Relaxed structures from a DFT study of Ru(Me-amd)(CO) adsorbed on Ru/Si-terminated CsCl-type RuSi(110)

They can include metastable forms and reference structures, such as a clean host or a free molecule. Learned potentials proposed many of the starting structures, and made any amorphous part.

A slab (C5H9N2ORu33Si32), relaxed in rev-vdW-DF2 with the first 32 atoms held:
82
Lattice="10.1525 0 0 -3.3842 9.5719 0 0 0 25" pbc="T T F"
Ru 0.846 1.196 6
Si 3.384 1.196 6
Ru 5.922 1.196 6
Si 8.46 1.196 6
Si 0 3.59 6
Ru 2.538 3.59 6
Si 5.076 3.59 6
Ru 7.614 3.59 6
Ru -0.846 5.982 6
Si 1.692 5.982 6
Ru 4.23 5.982 6
Si 6.768 5.982 6
Si -1.692 8.375 6
Ru 0.846 8.375 6
Si 3.384 8.375 6
Ru 5.922 8.375 6
Si 0 0 8.072
Ru 2.538 0 8.072
Si 5.076 0 8.072
Ru 7.614 0 8.072
Ru -0.846 2.393 8.072
Si 1.692 2.393 8.072
Ru 4.23 2.393 8.072
Si 6.768 2.393 8.072
Si -1.692 4.786 8.072
Ru 0.846 4.786 8.072
Si 3.384 4.786 8.072
Ru 5.922 4.786 8.072
Ru -2.538 7.179 8.072
Si 0 7.179 8.072
Ru 2.538 7.179 8.072
Si 5.076 7.179 8.072
Ru 0.851 1.188 10.085
Ru 5.914 1.179 10.086
Ru 2.537 3.586 10.079
Ru 7.608 3.59 10.078
Ru -0.875 6.005 10.115
Ru 4.242 5.978 10.071
Ru 5.959 8.348 10.107
Si 3.375 1.194 10.226
Si 8.452 1.21 10.173
Si -0.01 3.59 10.163
Si 5.08 3.587 10.151
Si 1.713 5.982 10.197
Si 6.772 5.975 10.198
Ru 0.808 8.389 10.161
Si 3.392 8.367 10.189
Si -1.688 8.385 10.251
Ru 7.644 0.019 12.108
Ru 4.26 2.431 12.111
Ru 9.281 2.433 12.122
Ru 0.838 4.739 12.106
Ru 5.909 4.764 12.11
Ru 2.613 7.149 12.13
Si 10.093 0.056 12.214
Si 1.687 2.414 12.23
Si 3.37 4.794 12.245
Si 8.447 4.79 12.244
Ru -2.517 7.197 12.249
Si 5.082 7.184 12.195
Ru 2.366 0.077 12.264
Si 5.163 0.102 12.274
Si 6.788 2.409 12.303
Si 0.016 7.048 12.275
Ru 0.822 8.413 13.941
N -2.476 7.458 14.378
N -1.048 9.352 14.442
H 6.68 5.612 14.485
H 3.364 1.598 14.685
C 2.172 7.516 14.863
C 6.906 6.461 15.141
C -1.898 8.435 15.051
C 2.601 1.018 15.215
H 1.689 1.641 15.284
H 5.942 6.871 15.489
O 2.997 6.989 15.507
H 7.477 6.074 16
H 2.976 0.808 16.227
C -2.177 8.643 16.521
H 0.722 0.048 16.67
H 7.313 7.881 16.932
H -1.246 8.644 17.106

A slab (C5H9N2ORu33Si32), relaxed in rev-vdW-DF2 with the first 32 atoms held:
82
Lattice="10.1525 0 0 -3.3842 9.5719 0 0 0 25" pbc="T T F"
Ru 0.846 1.196 6
Si 3.384 1.196 6
Ru 5.922 1.196 6
Si 8.46 1.196 6
Si 0 3.59 6
Ru 2.538 3.59 6
Si 5.076 3.59 6
Ru 7.614 3.59 6
Ru -0.846 5.982 6
Si 1.692 5.982 6
Ru 4.23 5.982 6
Si 6.768 5.982 6
Si -1.692 8.375 6
Ru 0.846 8.375 6
Si 3.384 8.375 6
Ru 5.922 8.375 6
Si 0 0 8.072
Ru 2.538 0 8.072
Si 5.076 0 8.072
Ru 7.614 0 8.072
Ru -0.846 2.393 8.072
Si 1.692 2.393 8.072
Ru 4.23 2.393 8.072
Si 6.768 2.393 8.072
Si -1.692 4.786 8.072
Ru 0.846 4.786 8.072
Si 3.384 4.786 8.072
Ru 5.922 4.786 8.072
Ru -2.538 7.179 8.072
Si 0 7.179 8.072
Ru 2.538 7.179 8.072
Si 5.076 7.179 8.072
Ru 0.847 1.2 10.079
Ru 5.929 1.196 10.078
Ru 2.533 3.598 10.085
Ru 7.623 3.607 10.086
Ru 4.194 6.01 10.107
Ru 0.875 8.353 10.114
Ru 5.911 8.38 10.071
Si 3.394 1.196 10.163
Si 8.457 1.199 10.151
Si 0.009 3.592 10.226
Si 5.085 3.576 10.173
Ru -0.809 5.969 10.161
Si 6.761 5.991 10.19
Si -1.713 8.376 10.197
Si 3.381 8.383 10.198
Si 1.687 5.973 10.251
Ru 2.547 0.047 12.106
Ru 7.627 0.022 12.11
Ru 4.255 2.354 12.122
Ru 9.277 2.355 12.111
Ru 5.893 4.767 12.108
Ru 7.54 7.209 12.13
Si 1.697 2.372 12.231
Si 3.443 4.73 12.213
Ru 2.517 7.161 12.248
Si 5.071 7.173 12.195
Si -3.37 9.564 12.245
Si 1.705 9.568 12.244
Si 6.748 2.378 12.303
Ru 1.018 4.709 12.264
Si 8.374 4.685 12.274
Si -0.016 7.31 12.275
Ru -0.822 5.946 13.941
N 1.05 5.008 14.443
N 2.479 6.901 14.377
H 3.455 8.758 14.489
H 0.011 3.196 14.692
C -2.173 6.842 14.862
C 1.905 5.921 15.05
C 3.25 7.898 15.139
C 0.782 3.771 15.217
H 1.69 3.142 15.279
O 7.155 7.37 15.506
H 4.224 7.496 15.465
H 2.688 8.268 16.011
H 0.415 3.984 16.232
C 2.196 5.706 16.517
H 2.66 4.718 16.66
H 2.881 6.453 16.919
H 1.272 5.727 17.112

A slab (C5H9N2ORu33Si32), relaxed in rev-vdW-DF2 with the first 32 atoms held:
82
Lattice="10.1525 0 0 -3.3842 9.5719 0 0 0 25" pbc="T T F"
Ru 0.846 1.196 6
Si 3.384 1.196 6
Ru 5.922 1.196 6
Si 8.46 1.196 6
Si 0 3.59 6
Ru 2.538 3.59 6
Si 5.076 3.59 6
Ru 7.614 3.59 6
Ru -0.846 5.982 6
Si 1.692 5.982 6
Ru 4.23 5.982 6
Si 6.768 5.982 6
Si -1.692 8.375 6
Ru 0.846 8.375 6
Si 3.384 8.375 6
Ru 5.922 8.375 6
Si 0 0 8.072
Ru 2.538 0 8.072
Si 5.076 0 8.072
Ru 7.614 0 8.072
Ru -0.846 2.393 8.072
Si 1.692 2.393 8.072
Ru 4.23 2.393 8.072
Si 6.768 2.393 8.072
Si -1.692 4.786 8.072
Ru 0.846 4.786 8.072
Si 3.384 4.786 8.072
Ru 5.922 4.786 8.072
Ru -2.538 7.179 8.072
Si 0 7.179 8.072
Ru 2.538 7.179 8.072
Si 5.076 7.179 8.072
Ru 0.816 1.218 10.113
Ru 5.935 1.192 10.069
Ru 7.652 3.562 10.107
Ru -0.84 5.974 10.088
Ru 4.222 5.966 10.086
Ru 0.845 8.372 10.08
Ru 5.916 8.375 10.078
Si 3.405 1.195 10.197
Si 8.463 1.188 10.196
Ru 2.498 3.604 10.161
Si 5.085 3.58 10.189
Si 1.681 5.979 10.228
Si 6.761 5.996 10.174
Si -1.702 8.376 10.164
Si 3.386 8.372 10.15
Si 0.003 3.599 10.253
Ru 4.304 2.364 12.127
Ru 5.954 4.804 12.108
Ru 2.565 7.217 12.113
Ru 7.588 7.219 12.123
Ru -0.856 9.526 12.106
Ru 4.213 9.549 12.109
Si 5.061 0.011 12.246
Si 10.139 0.005 12.246
Ru -0.828 2.405 12.247
Si 6.772 2.399 12.192
Si 8.401 4.841 12.223
Si -0.006 7.198 12.227
Si 1.712 2.266 12.277
Ru 0.669 4.856 12.273
Si 3.479 4.899 12.265
Si 5.096 7.196 12.302
Ru 2.528 3.643 13.933
N -0.746 2.626 14.374
N 0.659 4.543 14.442
H 8.032 1.041 14.481
H 1.455 6.474 14.683
C 3.857 2.742 14.887
C 8.711 1.586 15.147
C -0.06 3.522 15.06
C 0.791 5.795 15.227
H -0.195 6.282 15.336
O 4.669 2.205 15.538
H 9.429 0.854 15.56
H 8.107 2.011 15.964
H 1.226 5.632 16.224
C -0.062 3.479 16.571
H -0.09 2.446 16.931
H 0.835 3.947 16.984
H -0.945 4 16.979

A slab (C5H9N2ORu33Si32), relaxed in rev-vdW-DF2 with the first 32 atoms held:
82
Lattice="10.1525 0 0 -3.3842 9.5719 0 0 0 25" pbc="T T F"
Ru 0.846 1.196 6
Si 3.384 1.196 6
Ru 5.922 1.196 6
Si 8.46 1.196 6
Si 0 3.59 6
Ru 2.538 3.59 6
Si 5.076 3.59 6
Ru 7.614 3.59 6
Ru -0.846 5.982 6
Si 1.692 5.982 6
Ru 4.23 5.982 6
Si 6.768 5.982 6
Si -1.692 8.375 6
Ru 0.846 8.375 6
Si 3.384 8.375 6
Ru 5.922 8.375 6
Si 0 0 8.072
Ru 2.538 0 8.072
Si 5.076 0 8.072
Ru 7.614 0 8.072
Ru -0.846 2.393 8.072
Si 1.692 2.393 8.072
Ru 4.23 2.393 8.072
Si 6.768 2.393 8.072
Si -1.692 4.786 8.072
Ru 0.846 4.786 8.072
Si 3.384 4.786 8.072
Ru 5.922 4.786 8.072
Ru -2.538 7.179 8.072
Si 0 7.179 8.072
Ru 2.538 7.179 8.072
Si 5.076 7.179 8.072
Ru 0.868 1.18 10.09
Ru 5.914 1.195 10.082
Ru 2.54 3.592 10.086
Ru 7.614 3.593 10.073
Ru -0.839 6.001 10.1
Ru 4.197 6.008 10.103
Ru 5.922 8.372 10.084
Si 3.378 1.202 10.205
Si 8.463 1.207 10.159
Si -0.01 3.584 10.163
Si 5.085 3.591 10.168
Si 1.687 5.977 10.219
Si 6.77 5.975 10.173
Si -1.707 8.366 10.201
Ru 0.877 8.358 10.175
Si 3.395 8.382 10.207
Ru 7.647 0.046 12.107
Ru 4.252 2.427 12.111
Ru 9.298 2.391 12.107
Ru 0.817 4.736 12.116
Ru 5.928 4.78 12.109
Ru 7.573 7.152 12.123
Ru 2.46 0.04 12.204
Si 5.151 0.1 12.213
Si 1.677 2.382 12.236
Si 3.4 4.774 12.213
Si 5.077 7.178 12.225
Si 10.149 0.007 12.267
Si 6.798 2.437 12.325
Si 8.433 4.747 12.324
Si -0.096 7.071 12.277
Ru 2.609 7.118 12.266
Ru 0.866 8.53 14.001
C 2.724 0.072 14.428
N 2.387 7.131 14.421
H 1.355 5.298 14.591
C 2.111 5.878 15.144
H 3.023 5.259 15.224
C 3.111 8.058 15.226
O 2.023 0.52 15.268
H 6.263 1.576 15.282
H 4.891 6.883 15.311
N 2.39 9.125 15.343
H 5.133 8.599 15.708
C 4.445 7.748 15.819
C 6.157 0.767 16.025
H 1.723 6.092 16.155
H 7.102 0.661 16.579
H 5.354 1.055 16.718
H 4.358 7.518 16.895
